Relaxed structures from a DFT study of these cases:
- H2O adsorbed on a full inhibitor layer of iodoethane (bound by EtI → C2H5* + I*; 2.7 per nm²) on bare Cu(111)
- the reaction C2H5* + H2O → C2H6 + OH* at a full inhibitor layer of iodoethane (bound by EtI → C2H5* + I*; 2.7 per nm²) on bare Cu(111)

They can include metastable forms and reference structures, such as a clean host or a free molecule. Learned potentials proposed many of the starting structures, and made any amorphous part.

A slab (C8Cu108H22I4O), relaxed in r2SCAN+rVV10 with the first 54 atoms held:
143
Lattice="13.0813 0 0 -6.5407 11.3288 0 0 0 25" pbc="T T F"
Cu 2.907 0 6
Cu 7.267 0 6
Cu 11.628 0 6
Cu 0.727 1.259 6
Cu 5.087 1.259 6
Cu 9.448 1.259 6
Cu -1.454 2.518 6
Cu 2.907 2.518 6
Cu 7.267 2.518 6
Cu 0.727 3.776 6
Cu 5.087 3.776 6
Cu 9.448 3.776 6
Cu -1.454 5.035 6
Cu 2.907 5.035 6
Cu 7.267 5.035 6
Cu -3.634 6.294 6
Cu 0.727 6.294 6
Cu 5.087 6.294 6
Cu -1.454 7.553 6
Cu 2.907 7.553 6
Cu 7.267 7.553 6
Cu -3.634 8.811 6
Cu 0.727 8.811 6
Cu 5.087 8.811 6
Cu -5.814 10.07 6
Cu -1.453 10.07 6
Cu 2.907 10.07 6
Cu 1.454 0 8.056
Cu 5.814 0 8.056
Cu 10.174 0 8.056
Cu -0.727 1.259 8.056
Cu 3.634 1.259 8.056
Cu 7.994 1.259 8.056
Cu 1.454 2.518 8.056
Cu 5.814 2.518 8.056
Cu 10.174 2.518 8.056
Cu -0.727 3.776 8.056
Cu 3.634 3.776 8.056
Cu 7.994 3.776 8.056
Cu -2.907 5.035 8.056
Cu 1.454 5.035 8.056
Cu 5.814 5.035 8.056
Cu -0.727 6.294 8.056
Cu 3.634 6.294 8.056
Cu 7.994 6.294 8.056
Cu -2.907 7.553 8.056
Cu 1.454 7.553 8.056
Cu 5.814 7.553 8.056
Cu -5.087 8.811 8.056
Cu -0.727 8.811 8.056
Cu 3.634 8.811 8.056
Cu -2.907 10.07 8.056
Cu 1.454 10.07 8.056
Cu 5.814 10.07 8.056
Cu 10.9 1.247 10.07
Cu 2.201 1.259 10.126
Cu 6.543 1.253 10.094
Cu 0.002 2.525 10.076
Cu 4.364 2.49 10.098
Cu 8.729 2.491 10.113
Cu 2.157 3.759 10.108
Cu 6.517 3.761 10.115
Cu 10.882 3.794 10.123
Cu 4.361 5.026 10.096
Cu 8.713 5.021 10.096
Cu -2.185 6.285 10.073
Cu 2.18 6.268 10.108
Cu 6.543 6.272 10.096
Cu -0.005 7.54 10.099
Cu 4.346 7.544 10.099
Cu 8.716 7.548 10.138
Cu -2.193 8.798 10.14
Cu 2.186 8.815 10.126
Cu 6.544 8.802 10.099
Cu -0.001 10.044 10.09
Cu 4.37 10.046 10.102
Cu -4.373 10.067 10.07
Cu -2.189 11.305 10.098
Cu 2.174 11.318 10.1
Cu 6.513 11.307 10.124
Cu -0.016 5.03 10.158
Cu 5.09 1.208 12.12
Cu 0.701 1.282 12.061
Cu -1.455 2.534 12.058
Cu 7.255 2.472 12.124
Cu 2.901 4.989 12.126
Cu 7.257 5.012 12.131
Cu 0.732 6.276 12.141
Cu 5.077 6.259 12.098
Cu 9.439 6.295 12.115
Cu -1.465 7.534 12.126
Cu 2.922 7.538 12.141
Cu 7.278 7.527 12.14
Cu 0.738 8.797 12.146
Cu 5.105 8.805 12.127
Cu -1.452 10.02 12.137
Cu -3.649 11.324 12.145
Cu 0.763 11.304 12.09
Cu 11.608 0.013 12.208
Cu 9.494 1.236 12.154
Cu 2.927 2.514 12.206
Cu 5.054 3.722 12.159
Cu 9.456 3.738 12.153
Cu 0.681 3.758 12.187
Cu -1.52 5.088 12.249
Cu -3.693 8.889 12.191
Cu -5.818 10.086 12.15
Cu 2.958 10.065 12.158
C 10.168 0 13.917
C 3.768 3.748 13.909
C -2.256 6.204 13.919
C -4.387 10.145 13.906
H -3.347 6.4 14.006
H -1.813 7.194 14.13
H -5.457 10.305 14.139
H -3.934 11.13 14.135
H 9.459 0.816 14.152
H 4.802 4.046 14.163
H 3.195 4.656 14.165
H 3.06 10.421 14.196
I 7.93 3.665 14.397
O 0.696 3.801 14.367
I 5.764 7.445 14.373
I -0.469 11.061 14.376
I 1.516 7.355 14.465
H 2.425 2.136 14.607
H -0.235 3.746 14.619
H 0.951 4.714 14.589
H 11.943 1.029 14.696
H -4.316 8.172 14.848
H -2.763 9.022 14.845
H 5.482 10.598 14.823
C 11.351 0.128 14.885
H 4.148 1.848 14.887
C 3.374 2.614 14.865
H -2.1 4.259 14.949
C -3.842 9.15 14.936
C -1.912 5.322 15.129
H -0.876 5.477 15.43
H 10.987 0.179 15.918
H 3.255 3.005 15.882
H -4.04 9.517 15.95
H -2.529 5.599 15.991

A slab (C8Cu108H22I4O), relaxed in r2SCAN+rVV10 with the first 54 atoms held:
143
Lattice="13.0813 0 0 -6.5407 11.3288 0 0 0 25" pbc="T T F"
Cu 2.907 0 6
Cu 7.267 0 6
Cu 11.628 0 6
Cu 0.727 1.259 6
Cu 5.087 1.259 6
Cu 9.448 1.259 6
Cu -1.454 2.518 6
Cu 2.907 2.518 6
Cu 7.267 2.518 6
Cu 0.727 3.776 6
Cu 5.087 3.776 6
Cu 9.448 3.776 6
Cu -1.454 5.035 6
Cu 2.907 5.035 6
Cu 7.267 5.035 6
Cu -3.634 6.294 6
Cu 0.727 6.294 6
Cu 5.087 6.294 6
Cu -1.454 7.553 6
Cu 2.907 7.553 6
Cu 7.267 7.553 6
Cu -3.634 8.811 6
Cu 0.727 8.811 6
Cu 5.087 8.811 6
Cu -5.814 10.07 6
Cu -1.453 10.07 6
Cu 2.907 10.07 6
Cu 1.454 0 8.056
Cu 5.814 0 8.056
Cu 10.174 0 8.056
Cu -0.727 1.259 8.056
Cu 3.634 1.259 8.056
Cu 7.994 1.259 8.056
Cu 1.454 2.518 8.056
Cu 5.814 2.518 8.056
Cu 10.174 2.518 8.056
Cu -0.727 3.776 8.056
Cu 3.634 3.776 8.056
Cu 7.994 3.776 8.056
Cu -2.907 5.035 8.056
Cu 1.454 5.035 8.056
Cu 5.814 5.035 8.056
Cu -0.727 6.294 8.056
Cu 3.634 6.294 8.056
Cu 7.994 6.294 8.056
Cu -2.907 7.553 8.056
Cu 1.454 7.553 8.056
Cu 5.814 7.553 8.056
Cu -5.087 8.811 8.056
Cu -0.727 8.811 8.056
Cu 3.634 8.811 8.056
Cu -2.907 10.07 8.056
Cu 1.454 10.07 8.056
Cu 5.814 10.07 8.056
Cu 2.197 1.262 10.124
Cu 6.54 1.256 10.097
Cu 10.909 1.256 10.106
Cu -0.023 2.511 10.075
Cu 4.358 2.489 10.102
Cu 8.727 2.491 10.109
Cu 2.172 3.763 10.071
Cu 6.517 3.763 10.126
Cu 4.354 5.024 10.098
Cu 8.716 5.021 10.096
Cu -0.022 5.05 10.125
Cu -2.187 6.284 10.072
Cu 2.18 6.266 10.113
Cu 6.547 6.27 10.091
Cu -0.003 7.542 10.098
Cu 4.349 7.538 10.096
Cu 8.72 7.548 10.137
Cu -2.191 8.803 10.139
Cu 2.189 8.815 10.115
Cu 6.547 8.797 10.098
Cu 0 10.046 10.095
Cu 4.366 10.041 10.099
Cu -4.368 10.069 10.07
Cu -2.193 11.311 10.098
Cu 2.168 11.313 10.098
Cu 6.514 11.301 10.126
Cu 10.897 3.778 10.157
Cu 5.066 1.236 12.124
Cu 9.475 1.228 12.129
Cu 0.702 1.282 12.063
Cu 7.255 2.487 12.141
Cu 0.691 3.777 12.06
Cu 9.443 3.755 12.138
Cu 7.259 5.01 12.147
Cu 5.076 6.241 12.089
Cu -3.628 6.287 12.12
Cu -1.465 7.55 12.118
Cu 2.937 7.533 12.124
Cu 7.294 7.52 12.138
Cu 0.737 8.8 12.129
Cu 5.116 8.775 12.123
Cu -1.451 10.037 12.137
Cu -5.817 10.074 12.146
Cu 0.744 11.312 12.099
Cu 2.882 0 12.151
Cu -1.433 2.532 12.185
Cu 2.885 2.535 12.204
Cu 5.048 3.724 12.157
Cu 2.887 4.975 12.155
Cu -1.485 5.108 12.249
Cu 0.74 6.257 12.157
Cu -3.69 8.889 12.19
Cu 2.958 10.065 12.162
Cu 5.068 11.297 12.201
C 3.605 3.791 13.917
C -2.087 6.309 13.917
C -4.429 10.131 13.907
C 3.538 11.182 13.912
H -1.71 7.351 14.011
H -3.168 6.422 14.122
H -5.508 10.236 14.135
H -4.027 11.136 14.142
H 9.597 0.816 14.156
H 4.677 3.807 14.19
H 3.272 4.816 14.161
H 2.75 10.454 14.177
O 11.607 2.534 14.363
I 5.899 7.182 14.379
I 1.561 7.547 14.398
I -0.644 11.313 14.368
I 8.111 3.61 14.464
H 12.159 0.175 14.589
H 10.69 2.772 14.586
H -0.959 3.312 14.612
H 1.812 2.801 14.702
H 3.273 1.814 14.805
H -4.28 8.162 14.845
C 2.891 2.835 14.882
H -2.763 9.075 14.854
C -3.847 9.158 14.938
H 4.97 9.888 14.9
C 4.717 10.947 14.863
H -0.487 5.198 14.952
C -1.504 5.563 15.126
H -2.157 4.739 15.415
H 3.047 3.161 15.917
H 4.454 11.269 15.877
H -1.446 6.229 15.994
H -4.067 9.514 15.951

A slab (C8Cu108H20I4), relaxed in r2SCAN+rVV10 with the first 54 atoms held:
140
Lattice="13.0813 0 0 -6.5407 11.3288 0 0 0 25" pbc="T T F"
Cu 2.907 0 6
Cu 7.267 0 6
Cu 11.628 0 6
Cu 0.727 1.259 6
Cu 5.087 1.259 6
Cu 9.448 1.259 6
Cu -1.454 2.518 6
Cu 2.907 2.518 6
Cu 7.267 2.518 6
Cu 0.727 3.776 6
Cu 5.087 3.776 6
Cu 9.448 3.776 6
Cu -1.454 5.035 6
Cu 2.907 5.035 6
Cu 7.267 5.035 6
Cu -3.634 6.294 6
Cu 0.727 6.294 6
Cu 5.087 6.294 6
Cu -1.454 7.553 6
Cu 2.907 7.553 6
Cu 7.267 7.553 6
Cu -3.634 8.811 6
Cu 0.727 8.811 6
Cu 5.087 8.811 6
Cu -5.814 10.07 6
Cu -1.453 10.07 6
Cu 2.907 10.07 6
Cu 1.454 0 8.056
Cu 5.814 0 8.056
Cu 10.174 0 8.056
Cu -0.727 1.259 8.056
Cu 3.634 1.259 8.056
Cu 7.994 1.259 8.056
Cu 1.454 2.518 8.056
Cu 5.814 2.518 8.056
Cu 10.174 2.518 8.056
Cu -0.727 3.776 8.056
Cu 3.634 3.776 8.056
Cu 7.994 3.776 8.056
Cu -2.907 5.035 8.056
Cu 1.454 5.035 8.056
Cu 5.814 5.035 8.056
Cu -0.727 6.294 8.056
Cu 3.634 6.294 8.056
Cu 7.994 6.294 8.056
Cu -2.907 7.553 8.056
Cu 1.454 7.553 8.056
Cu 5.814 7.553 8.056
Cu -5.087 8.811 8.056
Cu -0.727 8.811 8.056
Cu 3.634 8.811 8.056
Cu -2.907 10.07 8.056
Cu 1.454 10.07 8.056
Cu 5.814 10.07 8.056
Cu 10.897 1.247 10.076
Cu 2.2 1.261 10.13
Cu 6.538 1.257 10.098
Cu -0.005 2.509 10.054
Cu 4.36 2.492 10.106
Cu 8.723 2.491 10.116
Cu 2.174 3.766 10.078
Cu 6.515 3.765 10.12
Cu 10.882 3.786 10.117
Cu -0.015 5.047 10.117
Cu 4.358 5.032 10.105
Cu 8.714 5.024 10.1
Cu -2.186 6.286 10.074
Cu 2.183 6.272 10.114
Cu 6.545 6.273 10.099
Cu -0.005 7.543 10.103
Cu 4.348 7.547 10.1
Cu 8.718 7.545 10.146
Cu -2.187 8.798 10.148
Cu 2.188 8.818 10.12
Cu 6.547 8.802 10.1
Cu -0.001 10.047 10.097
Cu 4.368 10.047 10.105
Cu -4.368 10.066 10.073
Cu -2.192 11.308 10.099
Cu 2.167 11.319 10.105
Cu 6.514 11.305 10.132
Cu 5.063 1.231 12.125
Cu 0.695 1.296 12.077
Cu -1.436 2.535 12.072
Cu 7.251 2.481 12.134
Cu 9.462 3.74 12.148
Cu 0.684 3.761 12.072
Cu 7.26 5.018 12.139
Cu -3.614 6.287 12.143
Cu 5.078 6.259 12.102
Cu -1.47 7.52 12.149
Cu 2.931 7.541 12.133
Cu 7.291 7.522 12.146
Cu 0.733 8.8 12.139
Cu 5.111 8.811 12.126
Cu -1.451 10.022 12.143
Cu 0.749 11.311 12.102
Cu 11.607 0.014 12.211
Cu 9.493 1.239 12.155
Cu 2.89 2.536 12.209
Cu 5.047 3.733 12.162
Cu 2.885 4.98 12.156
Cu -1.483 5.064 12.2
Cu 0.736 6.251 12.15
Cu -3.684 8.879 12.194
Cu -5.812 10.088 12.154
Cu 2.952 10.073 12.159
Cu -3.661 11.325 12.152
C 10.146 0.021 13.916
C 3.606 3.811 13.919
C -2.082 6.104 13.935
C -4.394 10.127 13.909
H 9.438 0.839 14.151
H 4.673 3.859 14.202
H 3.243 4.828 14.157
H -3.153 6.212 14.179
H -1.642 7.083 14.19
H -5.465 10.251 14.158
H 3.04 10.444 14.201
H -3.964 11.115 14.161
I 7.966 3.72 14.396
I 1.494 7.529 14.395
I 5.757 7.454 14.368
I -0.626 11.311 14.363
H 11.912 1.067 14.695
H 1.837 2.744 14.67
H 3.348 1.837 14.83
H -1.928 4.074 14.753
H -0.407 4.97 14.78
H -4.263 8.12 14.773
H -2.728 9.003 14.778
H 5.476 10.633 14.806
C 11.335 0.155 14.878
C 2.908 2.835 14.877
C -1.488 5.063 14.899
C -3.809 9.105 14.891
H 10.976 0.193 15.913
H 3.016 3.187 15.91
H -1.684 5.362 15.936
H -3.998 9.427 15.922

A slab (C6Cu108H16I4O), relaxed in r2SCAN+rVV10 with the first 54 atoms held:
135
Lattice="13.0813 0 0 -6.5407 11.3288 0 0 0 25" pbc="T T F"
Cu 2.907 0 6
Cu 7.267 0 6
Cu 11.628 0 6
Cu 0.727 1.259 6
Cu 5.087 1.259 6
Cu 9.448 1.259 6
Cu -1.454 2.518 6
Cu 2.907 2.518 6
Cu 7.267 2.518 6
Cu 0.727 3.776 6
Cu 5.087 3.776 6
Cu 9.448 3.776 6
Cu -1.454 5.035 6
Cu 2.907 5.035 6
Cu 7.267 5.035 6
Cu -3.634 6.294 6
Cu 0.727 6.294 6
Cu 5.087 6.294 6
Cu -1.454 7.553 6
Cu 2.907 7.553 6
Cu 7.267 7.553 6
Cu -3.634 8.811 6
Cu 0.727 8.811 6
Cu 5.087 8.811 6
Cu -5.814 10.07 6
Cu -1.453 10.07 6
Cu 2.907 10.07 6
Cu 1.454 0 8.056
Cu 5.814 0 8.056
Cu 10.174 0 8.056
Cu -0.727 1.259 8.056
Cu 3.634 1.259 8.056
Cu 7.994 1.259 8.056
Cu 1.454 2.518 8.056
Cu 5.814 2.518 8.056
Cu 10.174 2.518 8.056
Cu -0.727 3.776 8.056
Cu 3.634 3.776 8.056
Cu 7.994 3.776 8.056
Cu -2.907 5.035 8.056
Cu 1.454 5.035 8.056
Cu 5.814 5.035 8.056
Cu -0.727 6.294 8.056
Cu 3.634 6.294 8.056
Cu 7.994 6.294 8.056
Cu -2.907 7.553 8.056
Cu 1.454 7.553 8.056
Cu 5.814 7.553 8.056
Cu -5.087 8.811 8.056
Cu -0.727 8.811 8.056
Cu 3.634 8.811 8.056
Cu -2.907 10.07 8.056
Cu 1.454 10.07 8.056
Cu 5.814 10.07 8.056
Cu 2.176 1.24 10.122
Cu 10.894 1.241 10.069
Cu 6.537 1.257 10.098
Cu 0.004 2.505 10.082
Cu 4.342 2.489 10.123
Cu 8.723 2.486 10.117
Cu 2.164 3.755 10.094
Cu 6.545 3.762 10.086
Cu 10.88 3.79 10.108
Cu -0.006 5.025 10.15
Cu 4.363 5.034 10.093
Cu 8.715 5.027 10.102
Cu -2.187 6.287 10.07
Cu 2.168 6.288 10.083
Cu 6.538 6.268 10.105
Cu -0.012 7.542 10.099
Cu 4.347 7.539 10.108
Cu 8.714 7.543 10.142
Cu -2.186 8.798 10.144
Cu 2.183 8.811 10.122
Cu 6.543 8.799 10.095
Cu -0.003 10.048 10.096
Cu 4.364 10.038 10.101
Cu -4.371 10.059 10.069
Cu -2.192 11.311 10.103
Cu 2.165 11.314 10.104
Cu 6.514 11.316 10.159
Cu 11.601 2.537 12.037
Cu 0.639 1.215 12.139
Cu 5.067 1.256 12.146
Cu 7.251 2.486 12.137
Cu 9.45 3.744 12.148
Cu 5.081 3.762 12.094
Cu 2.918 5.021 12.074
Cu 7.263 5.017 12.142
Cu 5.068 6.234 12.145
Cu -3.617 6.289 12.142
Cu 0.743 6.282 12.146
Cu 2.93 7.54 12.14
Cu 7.284 7.513 12.144
Cu 0.729 8.801 12.142
Cu 5.105 8.799 12.126
Cu -1.444 10.024 12.144
Cu -3.641 11.275 12.133
Cu 0.738 11.311 12.101
Cu 9.476 1.233 12.155
Cu 2.961 2.514 12.175
Cu 0.676 3.823 12.16
Cu -1.496 5.075 12.195
Cu -1.475 7.525 12.153
Cu -3.68 8.854 12.184
Cu 2.934 10.062 12.157
Cu 7.271 10.051 12.156
Cu 5.029 11.319 12.203
O 1.42 2.479 13.476
C 10.127 0.024 13.916
C -2.086 6.134 13.933
C -4.397 10.197 13.905
H 9.401 0.826 14.148
H -3.154 6.241 14.189
H -1.641 7.108 14.199
H -5.466 10.321 14.159
H 3.046 10.437 14.211
H -3.965 11.186 14.152
H 1.417 2.517 14.438
I 7.962 3.728 14.4
I 1.512 7.513 14.406
I 5.776 7.488 14.374
I -0.633 11.327 14.365
H 11.867 1.127 14.67
H -1.934 4.09 14.713
H -0.406 4.982 14.741
H -4.261 8.182 14.744
H -2.727 9.064 14.754
H 5.485 10.698 14.795
C 11.32 0.2 14.866
C -1.487 5.074 14.871
C -3.807 9.166 14.872
H 10.968 0.236 15.904
H -1.671 5.354 15.916
H -3.992 9.473 15.909
